Relaxed crystal structures

SrNi (Cmcm), relaxed in r2SCAN:
{"group": "Cmcm", "cell": {"a": 4.499, "b": 10.966, "c": 4.184}, "sites": [["Sr", "4c", 0, 0.1412, 0.25], ["Ni", "4c", 0, 0.4605, 0.25]]}

NiBi3 (Pnma), relaxed in r2SCAN:
{"group": "Pnma", "cell": {"a": 9.188, "b": 4.084, "c": 11.77}, "sites": [["Ni", "4c", 0.0806, 0.25, 0.5212], ["Bi", "4c", 0.2933, 0.25, 0.9019], ["Bi", "4c", 0.3471, 0.25, 0.6127], ["Bi", "4c", 0.422, 0.25, 0.1763]]}

La3NiAs5 (P63/mcm), relaxed in r2SCAN:
{"group": "P6_3/mcm", "cell": {"a": 8.903, "c": 5.997}, "sites": [["As", "4d", "1/3", "2/3", 0], ["As", "6g", 0.226, 0, 0.25], ["La", "6g", 0.623, 0, 0.25], ["Ni", "2b", 0, 0, 0]]}

Sr3Ni (Pnma), relaxed in r2SCAN:
{"group": "Pnma", "cell": {"a": 11.196, "b": 4.216, "c": 14.309}, "sites": [["Ni", "4c", 0.0386, 0.25, 0.5105], ["Sr", "4c", 0.2978, 0.25, 0.902], ["Sr", "4c", 0.4045, 0.25, 0.6043], ["Sr", "4c", 0.4081, 0.25, 0.1713]]}

K7Sr2Ni (C2/m), relaxed in r2SCAN:
{"group": "I2/m", "cell": {"a": 25.927, "b": 4.364, "c": 22.449, "beta": 94.4}, "sites": [["Ni", "4i", 0.2594, 0, 0.2362], ["Sr", "4i", 0.1504, 0, 0.2488], ["Sr", "4i", 0.2695, 0, 0.3688], ["K", "4i", 0.3884, 0, 0.089], ["K", "4i", 0.5083, 0, 0.2559], ["K", "4i", 0.0576, 0, 0.0831], ["K", "4i", 0.2759, 0, 0.9355], ["K", "4i", 0.9431, 0, 0.4172], ["K", "4i", 0.3812, 0, 0.5739], ["K", "4i", 0.8285, 0, 0.2522]]}

Rb7Ba2Ni (C2/m), relaxed in r2SCAN:
{"group": "I2/m", "cell": {"a": 28.083, "b": 4.587, "c": 24.379, "beta": 98.29}, "sites": [["Ni", "4i", 0.2558, 0, 0.2404], ["Ba", "4i", 0.1551, 0, 0.2473], ["Ba", "4i", 0.272, 0, 0.3654], ["Rb", "4i", 0.3882, 0, 0.0898], ["Rb", "4i", 0.5078, 0, 0.2583], ["Rb", "4i", 0.0578, 0, 0.0838], ["Rb", "4i", 0.2775, 0, 0.9328], ["Rb", "4i", 0.943, 0, 0.4157], ["Rb", "4i", 0.3794, 0, 0.5676], ["Rb", "4i", 0.8297, 0, 0.2479]]}

Cs7Ba2Ni (C2/m), no spin, relaxed in r2SCAN:
{"group": "I2/m", "cell": {"a": 29.642, "b": 4.801, "c": 26.799, "beta": 87.66}, "sites": [["Ni", "4i", 0.256, 0, 0.2424], ["Ba", "4i", 0.1615, 0, 0.2512], ["Ba", "4i", 0.2575, 0, 0.3498], ["Cs", "4i", 0.3904, 0, 0.0886], ["Cs", "4i", 0.4926, 0, 0.2503], ["Cs", "4i", 0.0972, 0, 0.0856], ["Cs", "4i", 0.2526, 0, 0.9546], ["Cs", "4i", 0.9356, 0, 0.4178], ["Cs", "4i", 0.4202, 0, 0.5897], ["Cs", "4i", 0.8316, 0, 0.2599]]}

Cs3Rb4Ba2Ni (C2/m), relaxed in r2SCAN:
{"group": "I2/m", "cell": {"a": 27.064, "b": 4.716, "c": 26.916, "beta": 83.11}, "sites": [["Ni", "4i", 0.2572, 0, 0.2423], ["Ba", "4i", 0.1506, 0, 0.2516], ["Ba", "4i", 0.2525, 0, 0.3493], ["Rb", "4i", 0.4048, 0, 0.0906], ["Rb", "4i", 0.5117, 0, 0.2399], ["Cs", "4i", 0.0834, 0, 0.0866], ["Cs", "4i", 0.2613, 0, 0.9781], ["Rb", "4i", 0.9341, 0, 0.4257], ["Cs", "4i", 0.3846, 0, 0.6182], ["Rb", "4i", 0.8126, 0, 0.2991]]}
